Relaxed surfaces of ZnSb (Pbca)

Miller indices refer to the conventional cell with roughly a = 6.2 Å, b = 7.7 Å, c = 8.1 Å. A slab's termination, or an adsorbate's site, needn't be the most stable one. Unless it was free, the lattice is the bulk crystal's, which may come from another functional.

A (001) slab (16 Sb and 16 Zn atoms), relaxed in r2SCAN+rVV10:
32
Lattice="6.1847 0 0 0 7.6903 0 0 0 28.4637" pbc="T T F"
Sb 3.911 0.506 7.139
Sb 5.366 4.351 7.139
Zn 3.297 2.833 8.026
Zn 5.98 6.678 8.026
Sb 0.885 3.187 9.066
Sb 2.208 7.032 9.066
Zn 5.497 1.117 9.31
Zn 3.78 4.962 9.31
Zn 2.774 0.839 11.143
Zn 0.319 4.684 11.143
Sb 4.014 3.197 11.345
Sb 5.263 7.042 11.345
Sb 0.872 0.649 13.088
Sb 2.22 4.494 13.088
Zn 5.965 3.057 13.224
Zn 3.312 6.902 13.224
Zn 2.872 3.057 15.24
Zn 0.22 6.902 15.24
Sb 3.964 0.649 15.376
Sb 5.313 4.494 15.376
Sb 0.921 3.197 17.119
Sb 2.171 7.042 17.119
Zn 5.866 0.839 17.321
Zn 3.411 4.684 17.321
Zn 2.404 1.117 19.153
Zn 0.688 4.962 19.153
Sb 3.977 3.187 19.398
Sb 5.3 7.032 19.398
Zn 0.205 2.833 20.438
Zn 2.887 6.678 20.438
Sb 0.818 0.506 21.325
Sb 2.274 4.351 21.325

A (010) slab (16 Sb and 16 Zn atoms), relaxed in r2SCAN+rVV10:
32
Lattice="6.1847 0 0 0 8.0878 0 0 0 27.4202" pbc="T T F"
Sb 4.028 0.807 6.96
Sb 0.935 3.237 6.96
Zn 2.671 4.974 7.937
Zn 5.763 7.158 7.937
Sb 5.318 4.711 8.591
Sb 2.225 7.421 8.591
Zn 0.079 1.43 8.686
Zn 3.172 2.614 8.686
Zn 0.294 5.008 10.96
Zn 3.387 7.124 10.96
Sb 5.367 0.923 11.153
Sb 2.275 3.121 11.153
Sb 4.036 4.935 12.366
Sb 0.944 7.197 12.366
Zn 2.938 1.019 12.65
Zn 6.031 3.025 12.65
Zn 2.938 5.062 14.771
Zn 6.031 7.069 14.771
Sb 4.036 0.891 15.054
Sb 0.944 3.153 15.054
Sb 5.367 4.966 16.267
Sb 2.275 7.165 16.267
Zn 0.294 0.964 16.46
Zn 3.387 3.08 16.46
Zn 0.079 5.474 18.734
Zn 3.172 6.658 18.734
Sb 5.318 0.667 18.829
Sb 2.225 3.377 18.829
Zn 2.671 0.93 19.483
Zn 5.763 3.114 19.483
Sb 4.028 4.851 20.461
Sb 0.935 7.281 20.461

A (111) slab (24 Sb and 24 Zn atoms), relaxed in r2SCAN+rVV10:
48
Lattice="9.8687 0 0 3.8759 9.4149 0 0 0 26.5754" pbc="T T F"
Sb 6.007 4.395 7.482
Zn 4.016 5.941 8.105
Sb 4.06 8.635 8.204
Sb 3.989 1.037 8.437
Zn 8.012 5.661 8.446
Zn 1.443 1.453 8.729
Zn 6.371 2.049 8.661
Sb 9.845 3.688 8.86
Sb 11.859 5.461 9.575
Sb 7.931 7.964 9.718
Sb 8.013 0.356 9.83
Zn 10.459 7.552 10.217
Zn 5.197 7.401 10.308
Sb 5.863 4.684 10.43
Zn 4.706 2.15 10.864
Zn 9.515 2.092 11.179
Zn 8.459 4.469 11.165
Zn 3.191 4.296 11.574
Sb 2.19 1.769 11.892
Zn 6.766 8.626 12.103
Zn 11.368 8.535 12.433
Sb 10.01 6.127 12.553
Sb 4.07 8.02 12.763
Sb 5.951 1.164 13.088
Sb 8.151 2.863 13.487
Sb 4.039 5.422 13.812
Sb 7.968 7.315 14.023
Zn 6.61 4.907 14.142
Zn 11.212 4.816 14.472
Sb 2.043 2.258 14.683
Zn 4.918 9.145 15.001
Zn 4.588 1.935 15.396
Zn 9.519 8.973 15.41
Zn 9.397 1.877 15.712
Sb 12.115 8.758 16.146
Zn 2.913 6.041 16.268
Zn 7.519 5.89 16.358
Sb 6.089 3.671 16.745
Sb 10.047 5.478 16.858
Sb 6.12 7.981 17
Sb 4.257 0.339 17.716
Zn 2.791 2.574 17.847
Zn 7.731 1.978 17.915
Sb 10.113 2.99 18.138
Zn 9.966 7.781 18.129
Sb 4.05 4.807 18.372
Zn 4.093 7.501 18.47
Sb 11.971 9.046 19.093

A (100) slab (16 Sb and 16 Zn atoms), relaxed in r2SCAN+rVV10:
32
Lattice="7.6903 0 0 0 8.0878 0 0 0 25.3164" pbc="T T F"
Sb 4.508 3.118 6.799
Sb 7.027 7.162 6.799
Zn 2.992 1.529 8.146
Zn 0.853 5.573 8.146
Zn 6.5 2.834 8.469
Zn 5.036 6.878 8.469
Sb 0.546 0.785 8.731
Sb 3.299 4.829 8.731
Sb 4.504 0.767 10.271
Sb 7.032 4.811 10.271
Zn 3.05 3.017 10.817
Zn 0.795 7.06 10.817
Zn 6.913 1.025 11.315
Zn 4.623 5.069 11.315
Sb 0.685 3.104 12.041
Sb 3.16 7.148 12.041
Sb 4.53 3.104 13.275
Sb 7.005 7.148 13.275
Zn 3.068 1.025 14.002
Zn 0.778 5.069 14.002
Zn 6.895 3.017 14.499
Zn 4.64 7.06 14.499
Sb 0.659 0.767 15.046
Sb 3.187 4.811 15.046
Sb 4.391 0.785 16.586
Sb 7.144 4.829 16.586
Zn 2.655 2.834 16.848
Zn 1.19 6.878 16.848
Zn 6.837 1.529 17.17
Zn 4.698 5.573 17.17
Sb 0.663 3.118 18.517
Sb 3.182 7.162 18.517
